Relaxed surfaces of ZrAuPt (I4mm)

Miller indices refer to the conventional cell with roughly a = 3.5 Å, c = 8.6 Å. A slab's termination, or an adsorbate's site, needn't be the most stable one. Unless it was free, the lattice is the bulk crystal's, which may come from another functional.

A (110) slab (6 Au, 6 Pt and 6 Zr atoms), relaxed in r2SCAN:
18
Lattice="4.9871 0 0 -2.4936 4.3546 0 0 0 27.4679" pbc="T T F"
Zr 0 0.05 7.536
Au 0 2.914 7.458
Pt 2.494 1.379 7.646
Zr 2.494 0.024 9.978
Pt 0 1.343 9.967
Au 2.494 2.892 10.027
Zr 0 0.027 12.487
Pt 2.494 1.354 12.482
Au 0 2.871 12.494
Zr 2.494 0.027 14.981
Pt 0 1.354 14.985
Au 2.494 2.871 14.974
Au 0 2.892 17.441
Zr 0 0.024 17.49
Pt 2.494 1.343 17.501
Pt 0 1.379 19.822
Zr 2.494 0.05 19.931
Au 2.494 2.914 20.01

A (001) slab (4 Au, 4 Pt and 4 Zr atoms), relaxed in r2SCAN with the first 6 atoms held:
12
Lattice="3.5264 0 0 0 3.5264 0 0 0 30.9021" pbc="T T F"
Au 1.763 1.763 11.855
Zr 0 0 13.359
Pt 1.763 1.763 14.693
Au 0 0 16.209
Zr 1.763 1.763 17.713
Pt 0 0 19.048
Au 0 0 7.459
Zr 1.763 1.763 9.019
Pt 0 0 10.349
Au 1.763 1.763 20.523
Zr 0 0 22.088
Pt 1.763 1.763 23.305

A (112) slab (7 Au, 7 Pt and 7 Zr atoms), relaxed in r2SCAN with the first 9 atoms held:
21
Lattice="4.9871 0 0 0 5.018 0 0 0 29.3939" pbc="T T F"
Au 0 0.024 11.828
Zr 2.494 1.33 12.575
Pt 0 2.487 13.238
Au 2.494 3.803 13.992
Zr 0 0.091 14.739
Pt 2.494 1.248 15.402
Au 0 2.564 16.156
Zr 2.494 3.869 16.903
Pt 0 0.009 17.566
Au 0 2.386 7.689
Zr 2.494 3.863 8.34
Pt 0 4.927 8.959
Au 2.494 1.321 9.543
Zr 0 2.559 10.424
Pt 2.494 3.775 11.019
Au 2.494 1.32 18.333
Zr 0 2.632 19.053
Pt 2.494 3.791 19.823
Au 0 0.052 20.594
Zr 2.494 1.394 21.138
Pt 0 2.57 21.632
